Relaxed structures: Mo3Lu on amorphous HfO2

The learned potential PET-MAD made the oxide and the electrode by melting and quenching. DFT then relaxed the atoms toward forces of 0.1 eV/Å.

A periodic stack of oxide and electrode (Hf42Lu16Mo47O84), relaxed in r2SCAN:
189
Lattice="10.5 0 0 0 10.5 0 0 0 26.1972" pbc="T T T"
Hf 5.157 10.453 0
Hf 1.666 0.349 0.117
O 10.335 9.816 0.085
O 8.604 2.836 0.151
Hf 3.809 5.737 0.393
O 6.702 9.124 0.737
Hf 6.823 6.885 0.95
O 1.084 2.2 0.985
O 0.103 7.536 1.239
O 0.24 4.597 1.529
O 5.535 5.519 1.559
O 8.88 0.482 1.754
O 3.402 7.176 1.846
O 4.454 10.075 1.832
O 1.685 9.934 1.918
O 3.129 4.603 2.045
O 8.323 6.452 2.279
Hf 10.209 9.348 2.272
Hf 1.613 3.391 2.623
O 6.521 1.202 2.738
Hf 6.523 9.625 2.699
Hf 10.287 6.122 2.781
O 6.023 7.633 2.902
Hf 3.293 8.867 3.053
O 8.314 8.84 3.204
Hf 4.586 5.755 3.394
O 2.698 1.792 3.455
Hf 8.563 1.407 3.587
O 0.538 7.841 3.648
Hf 4.744 1.634 3.694
O 0.025 2.473 3.713
O 4.996 3.573 3.761
O 0.987 4.808 4.021
O 10.15 10.492 4.068
O 7.953 3.167 4.189
O 5.025 9.959 4.159
Hf 7.697 7.186 4.335
O 6.402 5.635 4.433
O 3.746 7.372 4.375
O 9.198 5.847 4.564
O 2.161 9.691 4.572
Hf 1.246 1.071 4.926
O 7.633 0.312 5.031
Hf 9.692 3.925 5.191
Hf 6.262 3.894 5.477
O 5.264 1.654 5.646
Hf 0.875 8.322 5.593
O 4.187 5.21 5.673
O 6.364 7.986 5.876
O 9.305 8.336 5.898
O 9.967 1.843 6.051
O 2.294 2.481 6.058
Hf 5.865 10.123 6.149
Hf 4.306 7.239 6.442
Hf 9.153 10.413 6.426
O 8.067 4.008 6.495
Hf 2.349 4.545 6.492
O 1.974 6.832 6.485
O 4.066 9.285 6.544
O 0.734 10.158 6.54
O 0.342 4.366 6.767
O 7.446 9.845 7.423
Lu 3.914 1.927 7.497
Mo 4.967 4.816 7.863
Lu 7.562 7.712 7.92
Lu 0.128 2.721 8.21
Mo 7.39 3.869 8.411
Mo 3.573 9.421 8.513
Mo 1.084 10.206 8.696
Lu 1.634 6.885 8.758
Mo 8.209 0.457 9.173
Mo 3.149 4.14 9.348
Mo 4.657 7.365 9.549
Mo 5.763 2.55 9.911
Mo 9.281 5.675 9.886
Mo 5.365 10.332 9.921
Mo 9.62 8.378 10.148
Mo 2.725 1.456 10.158
Mo 6.255 5.335 10.284
Mo 8.607 3.013 10.416
Mo 10.307 0.675 10.593
Mo 7.157 8.08 10.823
Mo 1.156 3.852 10.99
Lu 2.159 9.158 11.218
Mo 3.249 6.132 11.432
Mo 7.384 0.273 11.483
Mo 0.644 6.338 11.655
Mo 4.128 3.583 11.799
Mo 8.337 5.991 12.021
Mo 4.629 1.188 12.196
Mo 6.956 3.083 12.409
Mo 1.699 1.7 12.493
Mo 5.491 5.829 12.639
Lu 4.767 8.905 12.84
Mo 9.861 3.8 12.876
Mo 9.343 1.367 12.961
Lu 9.878 8.98 13.1
Mo 2.294 7.464 13.583
Mo 7.262 7.887 13.8
Mo 6.553 0.722 13.974
Lu 2.297 4.456 13.98
Mo 10.145 6.274 14.183
Mo 7.547 5.059 14.289
Mo 5.375 3.384 14.452
Mo 1.849 9.998 14.526
Mo 3.592 1.382 14.588
Mo 0.535 1.75 15.038
Mo 8.174 2.541 14.986
Lu 4.855 6.469 15.319
Mo 8.523 10.264 15.508
Mo 6.088 9.185 15.565
Mo 9.92 4.254 15.819
Mo 1.625 7.229 15.838
Mo 8.615 7.263 15.8
Mo 3.53 8.996 15.946
Mo 0.071 9.398 16.494
Mo 4.026 3.669 16.569
Lu 5.837 1.347 16.822
Mo 1.578 3.638 16.794
Lu 6.991 4.652 17.066
Lu 2.288 0.818 17.504
Lu 9.511 1.709 17.644
Lu 10.466 6.212 17.85
Lu 7.621 8.538 18.18
Lu 3.504 6.067 18.298
O 5.808 1.658 19.027
Hf 4.293 2.994 19.309
O 8.315 10.367 19.362
Hf 1.108 3.511 19.642
O 10.446 1.766 19.698
O 5.933 9.01 19.661
O 0.109 5.343 19.832
O 2.843 1.709 19.941
O 7.577 6.923 19.894
O 2.917 4.521 20.03
O 4.658 6.683 20.106
Hf 10.213 10.273 20.052
Hf 6.541 0.298 20.242
O 1.617 9.739 20.636
O 5.342 3.979 20.934
Hf 9.127 6.124 20.931
Hf 6.193 7.677 21.132
O 9.89 8.308 21.092
O 8.389 4.33 21.315
Hf 3.053 0.396 21.638
O 7.347 1.573 21.604
Hf 3.958 5.464 21.571
O 5.01 0.445 21.689
Hf 1.328 8.13 21.906
O 2.182 6.336 22.048
O 7.102 9.448 22.034
O 9.804 0.265 22.133
O 0.74 3.351 22.063
Hf 6.85 3.437 22.095
O 7.875 7.033 22.542
O 3.047 9.001 22.598
O 10.253 6.158 22.655
O 4.925 6.96 22.718
Hf 9.926 2.091 23.016
Hf 8.925 8.844 23.04
O 3.289 4.259 23.057
O 2.615 1.424 23.194
Hf 6.535 0.576 23.344
Hf 1.254 4.873 23.374
O 5.5 2.413 23.624
O 0.483 8.666 23.58
O 7 4.644 23.683
O 7.988 2.178 23.847
O 9.778 3.96 24.041
Hf 8.71 5.834 24.153
Hf 3.935 8.007 24.234
O 8.107 10.163 24.346
Hf 3.584 2.763 24.401
O 5.174 9.722 24.351
O 9.044 7.715 24.824
O 10.489 1.502 24.89
O 1.85 3.695 25.04
O 2.583 6.598 25.008
O 0.16 5.764 25.226
Hf 6.795 3.488 25.325
Hf 0.626 7.764 25.507
O 2.442 9.137 25.471
O 4.799 3.999 25.671
O 5.105 7.158 25.737
O 6.556 1.286 25.802
Hf 8.744 0.817 25.926
O 3.547 1.218 25.882
O 7.634 5.408 25.92
Hf 0.019 3.612 26.002

A periodic stack of oxide and electrode (Hf42Lu16Mo47O84), relaxed in r2SCAN:
189
Lattice="10.5 0 0 0 10.5 0 0 0 25.6529" pbc="T T T"
Hf 7.553 6.458 -0.002
O 6.914 8.5 0.006
O 9.394 7.444 0.336
Hf 7.387 0.034 0.385
O 4.244 1.273 0.42
O 6.991 1.921 0.982
O 1.084 5.642 0.976
Hf 2.409 7.301 0.992
O 3.745 8.917 1.051
O 9.166 9.887 1.072
O 2.002 0.699 1.502
O 10.011 2.661 1.476
Hf 0.023 0.803 1.646
Hf 5.434 8.042 1.652
O 6.891 6.483 1.944
O 2.373 3.423 1.981
O 4.997 3.379 1.979
O 6.456 9.806 2.015
O 3.889 6.417 2.068
O 1.236 8.267 2.299
Hf 3.493 1.695 2.368
Hf 0.418 4.119 2.499
Hf 9.786 7.573 2.501
O 9.614 5.669 2.704
Hf 3.59 4.698 3.066
O 5.264 1.104 3.421
Hf 6.531 2.719 3.391
O 0.058 10.475 3.458
O 7.942 1.255 3.739
O 5.66 8.071 3.715
O 2.886 0.341 3.786
O 8.285 8.256 3.779
O 1.744 5.09 3.878
Hf 6.891 9.944 4.017
O 0.213 2.769 4.143
O 7.779 4.24 4.056
O 5.317 4.832 4.128
Hf 6.745 6.368 4.144
O 3.314 2.811 4.289
Hf 1.716 9.276 4.275
O 0.256 7.515 4.392
O 2.892 7.673 4.955
Hf 9.764 0.998 5.098
Hf 4.132 1.088 5.356
O 5.825 2.522 5.396
O 5.577 10.084 5.535
Hf 1.556 6.316 5.641
Hf 1.739 3.251 5.663
O 8.231 6.403 5.654
O 8.304 10.062 5.706
Hf 8.72 4.34 5.786
Hf 9.344 8.219 5.818
O 0.387 9.736 5.754
O 5.59 6.616 5.925
O 3.011 9.925 5.997
O 0.226 4.631 6.101
O 3.028 4.918 6.061
Hf 4.473 8.399 6.239
O 8.706 2.387 6.34
Hf 4.977 4.281 6.326
O 0.688 1.662 6.461
O 0.297 7.229 6.875
O 7.03 4.378 6.974
Lu 6.755 1.656 7.239
Lu 1.62 10.38 7.584
Lu 6.872 6.485 7.74
Mo 8.312 9.599 8.167
Lu 9.992 2.27 8.298
Mo 3.493 2.611 8.313
Lu 0.316 7.242 8.946
Mo 5.946 9.082 8.857
Mo 4.433 0.584 9.033
Mo 3.788 5.164 8.992
Mo 3.769 8.027 9.081
Mo 10.022 10.171 9.871
Mo 7.297 0.787 9.966
Lu 6.502 3.701 10.121
Mo 1.246 4.049 10.073
Mo 7.997 7.898 10.135
Mo 1.829 1.56 10.251
Mo 5.317 6.374 10.403
Mo 2.144 9.482 10.583
Mo 2.468 6.713 10.906
Mo 9.349 2.187 11.146
Mo 9.71 5.215 11.123
Mo 3.485 4.004 11.319
Mo 4.283 1.643 11.503
Mo 10.241 7.82 11.734
Lu 5.055 9.203 11.754
Mo 8.298 9.803 11.883
Mo 0.44 10.482 12.325
Mo 6.832 1.522 12.381
Mo 1.05 2.606 12.582
Mo 1.267 5.263 12.703
Mo 4.051 6.118 12.925
Lu 7.296 6.699 12.875
Mo 8.707 3.773 13.149
Mo 2.008 8.065 13.091
Mo 2.773 0.235 13.315
Mo 5.705 3.833 13.527
Mo 9.114 1.227 13.846
Mo 9.63 8.83 14.16
Mo 6.955 9.76 14.199
Mo 4.91 1.039 14.294
Mo 3.105 3.199 14.37
Mo 10.246 6.348 14.411
Mo 4.368 8.479 14.662
Mo 0.333 3.982 14.922
Mo 0.846 1.088 15.015
Mo 7.068 2.009 15.062
Mo 2.441 6.189 15.177
Mo 4.947 5.653 15.251
Mo 1.474 8.895 15.424
Mo 6.938 7.793 15.61
Lu 7.748 5.052 15.75
Mo 8.984 10.142 16.099
Mo 3.299 0.608 16.241
Mo 1.979 2.628 16.664
Mo 3.288 8.031 16.811
Lu 9.227 2.458 16.914
Lu 5.113 3.041 16.923
Lu 9.748 7.394 17.049
Lu 5.96 10.097 17.012
Lu 2.626 5.191 17.918
Lu 0.899 10.354 17.903
Lu 5.905 6.582 18.263
O 1.351 2.013 18.984
O 8.815 2.625 19.005
O 6.414 10.176 19.109
Hf 3.323 1.509 19.204
O 5.221 2.435 19.166
O 4.483 5.178 19.507
Hf 7.144 1.529 19.626
Hf 8.319 4.64 19.734
O 4.754 7.823 19.822
O 1.869 5.721 19.874
O 7.203 6.368 20.049
O 0.279 10.405 20.031
Hf 10.342 1.987 20.307
O 10.235 4.169 20.266
O 3.44 10.387 20.303
O 9.736 7.364 20.569
Hf 5.221 9.655 20.562
O 7.083 3.399 20.705
Hf 3.51 6.58 20.754
Hf 5.052 3.805 20.862
O 8.607 0.996 21.047
O 3.489 2.575 21.181
Hf 0.388 5.772 21.257
O 6.035 0.927 21.378
Hf 0.15 9.019 21.362
O 1.818 7.688 21.462
Hf 7.911 7.284 21.75
O 0.836 2.18 22.025
O 3.617 4.93 22.043
O 8.772 5.39 21.952
O 6.38 8.725 21.987
O 5.988 4.861 22.45
O 9.023 8.852 22.601
O 4.214 7.282 22.685
Hf 7.467 1.036 22.841
O 1.221 4.871 22.779
Hf 2.522 3.207 22.87
O 8.887 2.631 23.119
O 0.944 9.683 23.076
Hf 7.705 4.244 23.389
Hf 2.328 7.979 23.457
O 7.186 6.884 23.631
O 0.274 7.148 23.589
O 6.48 2.526 23.787
O 2.378 1.47 23.922
Hf 0.102 1.708 23.865
Hf 4.654 5.528 23.902
Hf 5.662 8.55 23.911
O 3.765 9.377 23.982
O 6.32 10.45 24.228
O 8.849 0.317 24.279
O 3.921 3.72 24.407
O 0.764 3.369 24.627
Hf 10.037 9.006 24.611
Hf 0.475 5.378 24.712
O 2.645 6.34 24.66
O 8.939 5.086 24.815
O 6.372 4.713 25.103
Hf 2.7 0.084 25.306
O 0.538 0.338 25.317
O 5.162 6.979 25.294
O 1.549 8.645 25.294
Hf 5.486 2.824 25.592

A periodic stack of oxide and electrode (Hf42Lu16Mo47O84), relaxed in r2SCAN:
189
Lattice="10.5 0 0 0 10.5 0 0 0 25.5785" pbc="T T T"
Hf 2.61 10.034 0.002
O 6.882 0.995 0.367
O 1.145 0.869 0.508
Hf 1.033 4.088 0.508
Hf 5.819 9.787 0.896
O 7.854 3.279 0.951
O 9.485 6.448 1.249
O 4.908 2.652 1.378
O 6.964 5.817 1.352
O 1.619 5.928 1.376
O 3.845 0.226 1.506
O 4.182 6.38 1.526
O 2.12 8.613 1.507
O 7.343 8.418 1.654
O 10.315 3.238 1.823
O 2.551 3.555 2.104
O 9.976 9.534 2.084
Hf 6.741 2.056 2.165
Hf 8.618 4.729 2.206
Hf 0.281 7.643 2.268
O 4.901 8.589 2.28
Hf 0.099 1.07 2.361
O 6.407 0.123 2.769
Hf 3.053 5.399 2.843
Hf 5.893 6.86 2.766
Hf 3.578 1.786 2.901
O 8.668 1.025 3.004
O 1.778 0.353 3.238
Hf 3.226 8.997 3.293
Hf 8.154 9.488 3.321
O 7.75 3.27 3.558
O 5.067 5.064 3.631
O 1.815 7.22 3.584
O 10.085 5.216 3.677
O 7.578 5.718 3.777
O 5.288 2.351 3.914
O 9.469 7.893 3.905
O 4.097 0.1 4.208
O 0.107 2.219 4.251
O 6.763 8.135 4.3
O 4.157 7.383 4.352
O 2.545 2.281 4.705
O 2.447 4.896 4.73
Hf 6.453 4.285 4.888
Hf 8.761 1.83 5.076
Hf 0.516 4.023 5.091
Hf 8.995 6.41 5.153
O 7.677 0.002 5.263
Hf 5.634 0.693 5.341
Hf 1.405 0.542 5.459
O 2.207 9.084 5.498
Hf 2.332 6.915 5.619
O 9.091 3.916 5.831
O 6.892 2.415 5.882
O 0.379 6.115 5.908
Hf 5.807 7.718 6.033
Hf 3.375 3.425 6.114
O 7.143 6.024 6.213
O 5.131 4.354 6.554
O 5.317 9.571 6.643
O 4.468 1.708 6.669
O 4.004 7.183 6.832
O 2.46 5.14 7.136
Lu 8.721 9.768 7.213
Lu 3.116 9.083 7.766
Lu 6.008 2.73 7.898
Mo 9.564 3.145 7.872
Mo 0.715 6.219 8.061
Mo 1.456 3.558 8.21
Mo 0.396 0.86 8.281
Mo 2.866 1.466 8.307
Lu 7.869 6.368 8.34
Lu 4.02 5.683 8.437
Mo 6.365 9.278 8.683
Mo 0.091 8.371 9.153
Mo 7.657 1.087 9.729
Mo 4.65 0.415 10.244
Mo 10.149 5.579 10.164
Mo 7.714 3.542 10.253
Mo 10.069 2.874 10.441
Mo 2.308 7.282 10.39
Mo 4.849 8.335 10.389
Mo 4.426 2.895 10.49
Mo 8.063 8.28 10.539
Mo 2.005 1.996 10.611
Mo 2.072 9.898 10.619
Mo 9.736 10.433 10.682
Mo 1.979 4.734 10.763
Lu 5.687 5.557 11.078
Mo 6.78 10.029 11.653
Mo 0.228 7.962 11.88
Mo 6.289 2.491 12.137
Mo 8.776 1.513 12.608
Mo 3.76 9.11 12.648
Mo 3.531 3.809 12.699
Lu 8.421 5.464 12.711
Mo 3.332 6.618 12.748
Mo 0.903 0.13 12.834
Mo 3.568 1.141 12.799
Mo 0.854 2.827 12.905
Mo 6.228 7.804 12.889
Mo 0.916 5.499 12.957
Mo 8.85 9.055 13.328
Mo 5.577 5.3 14.15
Mo 7.139 3.107 14.485
Lu 1.226 8.24 14.609
Lu 6.315 10.366 14.583
Mo 4.641 2.468 14.816
Mo 9.901 3.557 14.824
Mo 9.758 0.981 14.899
Mo 2.551 4.865 14.879
Mo 2.166 1.948 15.026
Mo 4.382 7.429 15.001
Mo 10.09 6.105 15.127
Mo 7.307 7.078 15.189
Mo 3.463 9.877 15.345
Mo 8.923 9.077 15.734
Mo 7.944 4.717 16.11
Lu 4.866 4.543 16.844
Mo 4.093 0.934 17.006
Lu 7.221 1.812 17.145
Lu 0.92 0.02 17.157
Lu 1.064 3.691 17.222
Lu 2.389 7.238 17.438
Lu 5.747 8.633 17.443
Lu 9.371 6.904 17.831
O 4.571 4.192 19.036
O 0.791 7.119 19.12
O 6.881 2.423 19.243
Hf 7.517 4.465 19.167
O 3.743 7.534 19.173
O 0.377 0.105 19.259
O 6.498 6.227 19.31
Hf 4.703 2.164 19.414
O 9.351 5.207 19.447
O 1.081 3.529 19.45
O 8.793 8.168 19.575
O 5.848 8.921 19.703
Hf 3.925 9.601 19.948
Hf 4.506 5.924 20.095
Hf 0.742 5.393 20.28
Hf 0.066 8.866 20.329
O 3.042 1.12 20.403
Hf 0.648 1.8 20.391
O 9.24 2.023 20.672
Hf 7.191 7.678 20.659
O 2.058 9.12 20.717
O 2.777 5.416 21.038
O 6.567 4.136 21.122
O 5.355 1.44 21.26
Hf 7.376 2.194 21.449
O 5.529 6.655 21.737
O 0.586 7.41 21.919
O 9.74 9.756 21.913
O 8.311 6.329 21.954
O 1.367 2.003 22.25
O 0.516 4.796 22.173
O 4.091 9.427 22.187
O 6.945 8.845 22.266
Hf 3.569 1.302 22.452
Hf 2.16 8.566 22.715
O 3.756 3.29 22.795
O 8.216 3.397 22.864
Hf 2.489 4.857 23.047
Hf 6.969 5.058 22.975
O 7.367 0.995 23.076
Hf 9.933 6.265 23.319
O 3.307 6.956 23.294
Hf 5.365 8.134 23.381
Hf 8.42 9.756 23.428
O 2.054 0.001 23.549
Hf 0.651 1.622 24.151
O 9.215 7.973 24.242
O 6.168 3.534 24.299
O 6.195 6.526 24.265
O 4.144 1.131 24.448
O 8.48 5.451 24.445
O 9.4 0.694 24.505
O 1.111 5.649 24.493
Hf 8.027 2.395 24.672
O 1.646 8.34 24.698
O 2.117 2.985 24.798
O 10.063 3.161 24.803
O 6.807 8.967 24.783
O 3.582 5 24.888
Hf 4.393 3.075 25.037
O 4.262 8.702 25.152
Hf 2.897 6.861 25.512
Hf 7.77 7.103 25.551

A periodic stack of oxide and electrode (Hf42Lu16Mo47O84), relaxed in r2SCAN:
189
Lattice="10.5 0 0 0 10.5 0 0 0 25.5716" pbc="T T T"
O 5.068 0.274 0.244
O 9.775 0.428 0.161
Hf 3.59 1.86 0.194
Hf 3.361 7.014 0.201
O 9.267 8.431 0.157
O 1.539 1.537 0.501
Hf 7.685 7.232 0.749
O 9.394 5.984 0.944
O 8.832 2.946 1.034
O 1.696 6.258 1.147
O 7.509 10.285 1.348
O 4.246 5.647 1.434
O 3.489 8.67 1.438
O 5.847 2.776 1.493
O 3.243 3.293 1.663
O 7.082 5.302 1.763
O 5.965 7.749 1.795
O 0.955 9.476 1.787
Hf 5.387 9.743 1.912
O 3.674 0.726 2.217
Hf 7.575 1.791 2.203
Hf 9.488 9.611 2.188
Hf 9.086 4.592 2.351
O 0.471 3.667 2.521
Hf 2.342 4.971 2.529
O 8.419 7.973 2.627
Hf 5.55 5.931 2.977
Hf 2.538 9.732 3.097
O 9.118 0.791 3.218
Hf 4.45 2.436 3.216
O 6.034 0.901 3.266
O 8.073 3.251 3.532
O 4.582 9.328 3.85
O 1.579 0.743 3.932
O 5.574 4.084 3.921
O 8.898 5.778 4.045
O 3.674 6.064 3.965
O 2.778 3.479 4.114
O 1.15 5.592 4.087
Hf 0.918 2.513 4.185
O 9.938 9.076 4.383
O 6.183 7.038 4.563
Hf 8.163 7.701 4.576
O 2.367 8.565 4.844
O 7.41 9.514 4.934
O 4.258 1.554 5.085
Hf 5.726 0.185 5.349
Hf 4.298 7.782 5.31
Hf 9.02 0.255 5.416
Hf 7.002 3.578 5.404
O 10.059 1.928 5.512
O 7.29 1.59 5.555
Hf 10.267 5.489 5.565
Hf 2.753 4.949 5.672
O 1.004 3.83 5.957
Hf 0.763 8.39 6.071
O 8.776 4.305 6.314
O 9.375 7.269 6.268
O 1.387 6.457 6.504
O 5.143 9.074 6.497
O 3.956 6.313 6.679
O 10.251 9.957 6.928
Mo 4.299 2.142 7.165
Lu 10.116 2.942 7.454
Mo 4.993 4.466 7.59
Mo 6.625 1.858 7.78
Mo 7.42 4.235 8.01
Mo 8.735 0.074 8.424
Lu 5.941 9.358 8.54
Lu 2.524 6.731 8.568
Lu 8.846 7.166 8.564
Lu 1.078 10.012 9.007
Lu 2.545 3.274 9.289
Mo 5.883 6.208 9.294
Mo 4.005 0.803 9.58
Mo 9.489 1.694 9.886
Mo 5.21 3.311 9.984
Mo 6.888 1.365 10.476
Mo 0.681 4.987 10.518
Mo 4.415 7.826 10.601
Mo 8.592 9.542 10.631
Lu 8.13 4.29 10.792
Mo 7.081 7.433 11.005
Mo 9.763 6.881 11.447
Mo 2.821 9.339 11.534
Lu 1.305 1.619 11.74
Mo 5.095 5.388 11.663
Mo 5.911 10.023 11.716
Mo 4.241 1.598 11.913
Mo 2.123 6.443 11.949
Mo 0.437 9.043 12.226
Mo 3.03 4.058 12.281
Lu 8.847 1.281 12.721
Mo 6.121 3.222 12.88
Mo 0.064 4.376 12.919
Mo 7.532 5.763 13.198
Mo 8.136 8.728 13.261
Lu 5.213 7.98 13.627
Mo 3.146 10.474 13.717
Mo 9.938 6.715 13.996
Mo 8.438 3.758 14.359
Mo 4.82 5.168 14.431
Lu 6.278 0.772 14.495
Mo 0.772 2.403 14.532
Mo 10.305 10.017 14.558
Mo 2.114 4.98 14.674
Lu 2.121 7.949 14.682
Lu 3.655 2.411 14.957
Mo 7.463 6.432 15.59
Mo 7.613 8.996 15.558
Mo 6.142 3.688 15.898
Mo 10.349 4.923 15.937
Mo 1.494 0.319 16.072
Mo 4.319 9.815 16.096
Lu 8.977 1.579 16.439
Mo 4.367 6.764 16.412
Lu 10.234 8.108 16.851
Mo 1.491 3.053 17.094
Mo 8.14 4.629 17.105
Mo 5.514 1.856 17.447
Mo 3.618 4.176 17.42
Mo 1.806 5.941 17.472
Mo 3.047 8.516 17.652
Mo 3.308 1.109 17.811
Lu 6.61 7.941 18.175
O 9.206 1.475 18.559
O 0.355 8.869 18.793
Hf 0.335 0.344 19.087
O 7.895 4.36 19.092
O 6.293 2.057 19.45
O 3.749 4.317 19.568
O 1.808 5.926 19.64
Hf 4.031 6.346 19.597
O 6.035 6.434 19.715
O 3.575 8.345 19.727
O 6.458 9.419 19.803
O 3.682 0.751 19.88
Hf 8.213 2.564 19.933
O 8.588 7.575 19.871
Hf 0.221 7.183 19.97
Hf 1.402 3.905 20.103
Hf 4.499 2.602 20.257
O 9.272 10.204 20.462
Hf 7.791 5.731 20.581
O 9.881 5.459 20.735
Hf 4.641 9.72 20.659
O 10.181 2.814 20.85
O 1.118 0.634 20.976
Hf 7.826 8.961 21.224
O 2.709 2.762 21.331
O 0.994 7.894 21.592
O 7.815 1.519 21.669
O 7.905 4.076 21.792
O 3.955 6.495 21.903
O 5.103 3.716 21.964
Hf 9.847 0.857 22.072
O 1.431 4.646 22.133
O 7.352 7.022 22.111
O 4.744 1.057 22.285
O 5.892 9.037 22.284
O 3.269 9.52 22.26
Hf 2.508 1.025 22.474
Hf 9.971 4.405 22.659
Hf 2.512 7.657 22.762
Hf 6.554 2.563 22.937
O 8.804 9.731 22.939
Hf 3.314 4.295 23.083
O 9.74 6.224 23.428
Hf 5.86 7.032 23.445
O 0.776 0.322 23.469
O 9.724 2.432 23.497
O 2.48 2.641 23.901
Hf 5.016 10.094 23.866
O 6.771 0.781 24.023
O 2.307 6.013 24.124
O 4.232 8.114 24.229
O 4.691 5.479 24.325
O 7.336 3.571 24.405
O 3.078 0.21 24.481
O 4.821 2.961 24.553
O 1.543 8.199 24.694
O 0.295 4.378 24.836
O 6.695 8.602 24.767
Hf 8.137 10.026 24.787
O 6.964 6.1 24.859
Hf 0.262 6.435 25.056
Hf 1.221 10.12 25.316
Hf 10.409 2.541 25.381
Hf 6.005 4.332 25.562

A periodic stack of oxide and electrode (Hf42Lu16Mo47O84), relaxed in r2SCAN:
189
Lattice="10.5 0 0 0 10.5 0 0 0 25.8306" pbc="T T T"
Hf 5.673 4.096 0.13
Hf 1.866 4.897 0.097
Hf 4.34 10.184 0.122
Hf 1.051 1.354 0.524
O 7.59 5.295 0.648
Hf 10.04 8.718 0.691
Hf 7.49 1.39 0.823
O 9.523 2.178 0.774
O 5.528 2.234 1.023
O 0.956 10.025 1.345
O 10.464 4.648 1.441
O 8.622 10.169 1.356
O 8.639 7.509 1.502
O 6.058 10.268 1.59
O 6.277 7.332 1.786
O 3.576 9.434 1.867
O 2.299 5.449 1.954
O 0.658 7.61 2.04
O 5.368 4.729 2.051
O 7.705 3.097 2.188
O 1.054 2.194 2.336
Hf 7.494 8.893 2.502
Hf 9.677 3.178 2.736
Hf 7.113 5.58 2.761
O 3.686 1.482 2.973
Hf 1.948 8.946 3.016
Hf 5.178 3.01 3.149
Hf 0.797 5.846 3.2
Hf 4.785 10.305 3.366
O 9.084 5.126 3.499
O 1.244 0.046 3.967
O 8.909 9.25 4.02
O 6.083 1.434 4.051
Hf 2.101 2.237 4.065
O 0.869 3.885 4.1
O 6.305 9.259 4.09
O 9.073 1.877 4.163
O 6.588 4.118 4.366
O 7.356 6.892 4.383
O 1.482 7.432 4.412
O 3.594 9.124 4.433
O 3.74 3.421 4.551
Hf 9.945 0.216 4.845
O 4.33 6.139 5.315
Hf 7.349 2.317 5.419
O 0.1 5.675 5.64
Hf 8.532 5.656 5.579
Hf 7.463 8.758 5.685
O 0.999 1.815 5.776
O 7.984 0.354 6.089
O 8.754 3.66 6.103
O 9.061 7.547 6.236
Hf 4.004 7.831 6.244
Hf 4.386 4.506 6.386
Hf 0.662 7.611 6.424
Hf 0.477 3.77 6.508
O 10.425 9.803 6.533
O 5.673 8.877 6.617
O 5.837 2.867 6.689
O 2.454 4.098 6.923
O 2.336 8.832 6.86
Lu 1.702 0.353 7.327
Mo 7.32 4.152 8.052
Lu 8.893 10.42 8.167
Lu 5.38 1.579 8.417
Mo 8.75 7.291 8.372
Mo 2.329 5.705 8.583
Mo 6.31 8.327 8.566
Mo 4.952 6.283 8.829
Mo 2.337 2.954 8.888
Mo 9.918 4.939 8.884
Mo 0.649 8.016 9.209
Mo 10.414 2.508 9.413
Lu 3.636 8.938 9.804
Mo 0.863 0.314 10.141
Mo 7.768 2.877 10.057
Mo 7.503 5.865 10.082
Mo 6.306 10.163 10.388
Lu 4.811 4.043 10.48
Mo 3.413 1.306 10.72
Mo 0.011 6.359 10.797
Mo 8.567 8.521 10.762
Mo 2.805 6.374 10.936
Mo 8.726 0.539 10.986
Mo 1.746 4.015 11.184
Mo 5.645 7.107 11.438
Mo 9.562 4.255 11.808
Mo 5.913 1.621 11.892
Lu 1.218 8.762 11.976
Mo 0.743 1.699 12.188
Mo 6.968 4.903 12.375
Mo 8.445 2.258 12.856
Mo 3.238 2.487 12.916
Mo 8.587 6.9 12.97
Mo 3.607 10.209 13.01
Mo 3.789 7.709 13.116
Mo 3.909 5.168 13.152
Lu 6.552 9.451 13.245
Mo 0.818 6.06 13.453
Lu 9.653 9.813 13.613
Mo 5.76 3.413 13.938
Mo 0.765 3.461 14.015
Mo 1.931 0.763 14.753
Mo 4.835 1.078 14.818
Mo 1.739 8.169 14.792
Lu 8.659 4.396 14.972
Lu 6.215 6.491 14.956
Mo 7.286 1.369 15.075
Mo 9.817 1.578 15.165
Mo 3.23 3.402 15.494
Mo 3.162 6.099 15.524
Mo 9.649 7.43 15.456
Mo 0.933 5.174 15.93
Mo 7.993 9.28 15.894
Lu 4.314 9.101 16
Mo 0.33 10.058 16.524
Mo 3.026 1.436 16.892
Mo 0.742 2.649 17.044
Lu 5.843 3.295 16.955
Lu 1.43 7.491 17.707
Lu 8.522 1.409 17.812
O 7.016 4.784 17.993
Mo 8.997 9.044 18.042
Lu 8.821 6.058 18.109
Lu 3.231 4.217 18.348
O 2.035 2.239 18.891
Hf 1.069 0.209 18.97
O 5.198 3.045 19.318
O 0.387 6.184 19.276
Hf 0.332 4.005 19.582
O 8.944 4.463 19.741
O 7.538 1.952 19.806
O 8.505 7.592 19.825
O 4.78 7.901 19.808
O 1.711 8.651 19.752
O 6.828 10.003 19.782
O 3.552 0.446 19.944
Hf 7 4.082 19.926
O 9.987 9.885 20.077
Hf 5.522 1.148 20.448
O 2.406 4.369 20.457
Hf 10.458 7.783 20.528
Hf 6.57 8.069 20.722
Hf 3.535 9.024 20.707
O 6.558 5.928 20.819
Hf 8.421 0.312 20.938
Hf 2.514 2.121 20.949
O 0.505 2.67 21.175
O 5.127 9.771 21.721
O 4.317 2.155 21.861
O 7.144 3.77 21.975
O 0.452 6.19 22.037
O 7.848 9.175 22.047
O 6.733 1.043 22.126
Hf 2.278 5.272 22.337
O 1.941 0.716 22.442
O 4.191 5.734 22.443
O 2.839 8.176 22.425
O 0.047 8.632 22.436
O 9.199 1.275 22.511
O 5.899 7.63 22.748
Hf 6.244 5.427 22.792
O 2.257 3.345 22.968
Hf 0.379 2.165 23.235
Hf 7.612 2.389 23.412
Hf 6.427 9.807 23.41
Hf 1.494 9.486 23.584
O 9.371 3.424 23.727
Hf 9.807 7.05 23.704
O 7.963 6.014 23.806
O 5.58 3.458 23.883
Hf 3.897 2.347 23.97
Hf 4.11 7.375 23.957
O 4.914 0.611 24.167
O 2.552 6.075 24.369
O 0.421 0.525 24.535
O 7.434 0.653 24.7
O 3.123 8.986 24.83
O 10.493 5.649 24.942
O 5.484 6.003 24.884
O 0.584 8.194 24.876
O 8.551 8.293 24.873
O 5.646 8.683 25.074
O 0.946 3.157 25.222
O 7.467 3.11 25.352
O 3.63 3.842 25.538
O 2.953 1.195 25.614
Hf 9.271 4.147 25.643
Hf 7.105 7.149 25.703
